Relaxed crystal structures

Sr2InO3I (P4/nmm), relaxed in r2SCAN+rVV10:
{"group": "P4/nmm", "origin": 2, "cell": {"a": 4.154, "c": 16.215}, "sites": [["Sr", "2c", 0.25, 0.25, 0.0829], ["Sr", "2c", 0.25, 0.25, 0.3045], ["In", "2c", 0.25, 0.25, 0.8109], ["O", "2c", 0.25, 0.25, 0.9388], ["O", "4f", 0.75, 0.25, 0.2104], ["I", "2c", 0.25, 0.25, 0.5941]]}

SrCaScO3Cl (P4/nmm), relaxed in r2SCAN+rVV10:
{"group": "P4/nmm", "origin": 2, "cell": {"a": 4.012, "c": 13.665}, "sites": [["Sr", "2c", 0.25, 0.25, 0.0978], ["Ca", "2c", 0.25, 0.25, 0.3498], ["Sc", "2c", 0.25, 0.25, 0.7761], ["O", "2c", 0.25, 0.25, 0.9224], ["O", "4f", 0.75, 0.25, 0.2477], ["Cl", "2c", 0.25, 0.25, 0.5697]]}

SrCaTiO4 (P4/nmm), relaxed in r2SCAN+rVV10:
{"group": "P4/nmm", "origin": 2, "cell": {"a": 3.843, "c": 12.201}, "sites": [["Sr", "2c", 0.25, 0.25, 0.1071], ["Ca", "2c", 0.25, 0.25, 0.3981], ["Ti", "2c", 0.25, 0.25, 0.74], ["O", "2c", 0.25, 0.25, 0.905], ["O", "4f", 0.75, 0.25, 0.2601], ["O", "2c", 0.25, 0.25, 0.5808]]}

Sr2ScO3Cl (C2/m), relaxed in r2SCAN+rVV10:
{"group": "C2/m", "cell": {"a": 14.459, "b": 4.076, "c": 8.234, "beta": 107.23}, "sites": [["Sr", "4i", 0.645, 0, 0.0469], ["Sr", "4i", 0.6163, 0, 0.5629], ["Sc", "4i", 0.0196, 0, 0.7681], ["O", "2a", 0, 0, 0], ["O", "2c", 0, 0, 0.5], ["O", "4i", 0.5033, 0, 0.7432], ["O", "4i", 0.1657, 0, 0.8488], ["Cl", "4i", 0.1797, 0, 0.3362]]}

Sr2ScO3Cl (P-421m), relaxed in r2SCAN+rVV10:
{"group": "P-42_1m", "cell": {"a": 5.761, "c": 13.992}, "sites": [["Sr", "4e", 0.2598, 0.7598, 0.0961], ["Sr", "4e", 0.2503, 0.7503, 0.3487], ["Sc", "4e", 0.2492, 0.7492, 0.7856], ["O", "2c", 0, 0.5, 0.2318], ["O", "2c", 0, 0.5, 0.7571], ["O", "4d", 0, 0, 0.2373], ["O", "4e", 0.2266, 0.7266, 0.926], ["Cl", "4e", 0.2535, 0.7535, 0.5743]]}
